Relaxed crystal structures

GeTa2O7 (P42/mmc), relaxed in r2SCAN+rVV10:
{"group": "P4_2/mmc", "cell": {"a": 6.317, "c": 6.292}, "sites": [["Ge", "2c", 0, 0.5, 0], ["Ta", "4j", 0.2541, 0, 0], ["O", "2e", 0, 0, 0.25], ["O", "4i", 0, 0.5, 0.3059], ["O", "8q", 0.2015, 0.2903, 0]]}

GeTa2O7 (C2/c), relaxed in r2SCAN+rVV10:
{"group": "C2/c", "cell": {"a": 16.986, "b": 4.728, "c": 5.436, "beta": 89.17}, "sites": [["Ge", "4c", 0.25, 0.25, 0], ["Ta", "8f", 0.3996, 0.2471, 0.6685], ["O", "8f", 0.2882, 0.5732, 0.2054], ["O", "8f", 0.3489, 0.0788, 0.0005], ["O", "8f", 0.425, 0.5677, 0.8842], ["O", "4e", 0.5, 0.0887, 0.75]]}

GeTa2O7 (C2), relaxed in r2SCAN+rVV10:
{"group": "C2", "cell": {"a": 9.386, "b": 3.852, "c": 7.018, "beta": 102.42}, "sites": [["Ge", "2b", 0, 0.75, 0.5], ["Ta", "4c", 0.1926, 0.0009, 0.162], ["O", "2a", 0, 0.0205, 0], ["O", "4c", 0.2837, 0.0084, 0.8974], ["O", "4c", 0.3936, 1.0168, 0.312], ["O", "4c", 0.122, -0.0123, 0.3926]]}

GeTa2O7 (Pnma), relaxed in r2SCAN+rVV10:
{"group": "Pnma", "cell": {"a": 5.444, "b": 18.153, "c": 4.917}, "sites": [["Ge", "4c", 0.9587, 0.25, 0.0648], ["Ta", "8d", 0.8242, 0.0749, -0.0051], ["O", "8d", 0.1549, 0.0314, 0.8247], ["O", "8d", 0.0434, 0.0952, 0.3107], ["O", "8d", 0.8941, 0.1715, 0.8703], ["O", "4c", 0.2682, 0.25, 0.1496]]}

GeTa2O7 (Pnna), relaxed in r2SCAN+rVV10:
{"group": "Pnna", "cell": {"a": 5.541, "b": 17.011, "c": 4.64}, "sites": [["Ge", "4d", 0.5105, 0.25, 0.25], ["Ta", "8e", 0.1778, 0.1004, 0.2513], ["O", "8e", 0.7232, 0.207, 0.5253], ["O", "8e", 0.4831, 0.1543, 0.0565], ["O", "8e", 0.4075, 0.0712, 0.5529], ["O", "4c", 0.25, 0, 0.0809]]}

GeTa2O7 (P21/c), relaxed in r2SCAN+rVV10:
{"group": "P2_1/c", "cell": {"a": 34.26, "b": 4.723, "c": 5.432, "beta": 89.65}, "sites": [["Ge", "4e", 0.0339, -0.0031, 0.8502], ["Ge", "4e", 0.1016, 0.0088, 0.5511], ["Ta", "4e", 0.1761, 0.9955, 0.2256], ["Ta", "4e", 0.2761, 0.9908, 0.3786], ["Ta", "4e", 0.358, 0.0088, 0.0411], ["Ta", "4e", 0.4591, 0.0085, 0.1687], ["O", "4e", 0.0141, 0.8222, 0.1399], ["O", "4e", 0.0533, 0.3218, 0.0615], ["O", "4e", 0.0823, 0.8214, 0.8405], ["O", "4e", 0.1214, 0.3222, 0.7604], ["O", "4e", 0.1501, 0.8275, 0.5552], ["O", "4e", 0.1889, 0.3163, 0.4437], ["O", "4e", 0.2256, 0.8373, 0.3148], ["O", "4e", 0.2652, 0.3146, 0.1651], ["O", "4e", 0.3012, 0.8267, 0.0538], ["O", "4e", 0.333, 0.1732, 0.3659], ["O", "4e", 0.3691, 0.6848, 0.2541], ["O", "4e", 0.4086, 0.1609, 0.1049], ["O", "4e", 0.4479, 0.6848, 0.9558], ["O", "4e", 0.4841, 0.1734, 0.844]]}

GeTa2O7 (P21/c), relaxed in r2SCAN+rVV10:
{"group": "P2_1/n", "cell": {"a": 17.44, "b": 4.698, "c": 5.382, "beta": 90.96}, "sites": [["Ta", "4e", 0.2475, 0.2549, 0.003], ["Ge", "4e", 0.3981, 0.2635, 0.7017], ["Ta", "4e", 0.413, 0.7556, 0.2007], ["O", "4e", 0.288, 0.5907, 0.1947], ["O", "4e", 0.291, 0.432, 0.6961], ["O", "4e", 0.3521, 0.0821, 1.0016], ["O", "4e", 0.352, 0.9549, 0.5132], ["O", "4e", 0.422, 0.5617, 0.907], ["O", "4e", 0.4207, 0.4471, 0.4171], ["O", "4e", 0.4899, 0.0927, 0.7507]]}

GeTa2O7 (Cm), relaxed in r2SCAN+rVV10:
{"group": "Cm", "cell": {"a": 20.26, "b": 3.794, "c": 11.732, "beta": 120.6}, "sites": [["Ta", "2a", 0, 0, 0], ["Ta", "2a", 0.1833, 0, -0.005], ["Ta", "2a", 0.8251, 0, 0.0306], ["Ta", "2a", 0.1204, 0, 0.3746], ["Ta", "2a", 0.8817, 0, 0.6222], ["Ta", "2a", 0.7035, 0, 0.6499], ["Ge", "2a", 0.2985, 0, 0.3581], ["Ge", "2a", 0.9256, 0, 0.3885], ["Ge", "2a", 0.0699, 0, 0.6269], ["O", "2a", 0.4964, 0, -0.008], ["O", "2a", 0.0975, 0, 0.01], ["O", "2a", 0.9023, 0, -0.0062], ["O", "2a", 0.0507, 0, 0.1992], ["O", "2a", 0.9469, 0, 0.7986], ["O", "2a", 0.2461, 0, 0.186], ["O", "2a", 0.7571, 0, 0.825], ["O", "2a", 0.884, 0, 0.2136], ["O", "2a", 0.124, 0, 0.8025], ["O", "2a", 0.2128, 0, 0.3779], ["O", "2a", 0.7863, 0, 0.6177], ["O", "2a", 0.0285, 0, 0.4403], ["O", "2a", 0.9693, 0, 0.579], ["O", "2a", 0.2962, 0, 0.0097], ["O", "2a", 0.7108, 0, -0.0006], ["O", "2a", 0.3996, 0, 0.3826], ["O", "2a", 0.5958, 0, 0.6275], ["O", "2a", 0.825, 0, 0.3973], ["O", "2a", 0.1758, 0, 0.6015], ["O", "2a", 0.3629, 0, 0.5675], ["O", "2a", 0.6291, 0, 0.4245]]}

GeTa2O7 (Ibam), relaxed in r2SCAN+rVV10:
{"group": "Ibam", "cell": {"a": 6.2, "b": 7.34, "c": 11.715}, "sites": [["Ge", "4a", 0, 0, 0.25], ["Ta", "8j", 0.2299, 0.1246, 0], ["O", "8j", 0.8845, 0.1476, 0], ["O", "4d", 0.5, 0, 0], ["O", "16k", 0.1711, 0.126, 0.1609]]}

GeTa2O7 (P2/c), relaxed in r2SCAN+rVV10:
{"group": "P2/a", "cell": {"a": 9.363, "b": 3.857, "c": 6.993, "beta": 102.35}, "sites": [["Ge", "2f", 0.25, 0.4933, 0.5], ["Ta", "4g", 0.4428, 0.7581, 0.1624], ["O", "2e", 0.25, 0.736, 0], ["O", "4g", 0.5333, 0.7511, 0.8968], ["O", "4g", 0.6447, 0.7432, 0.3117], ["O", "4g", 0.3723, 0.7346, 0.394]]}
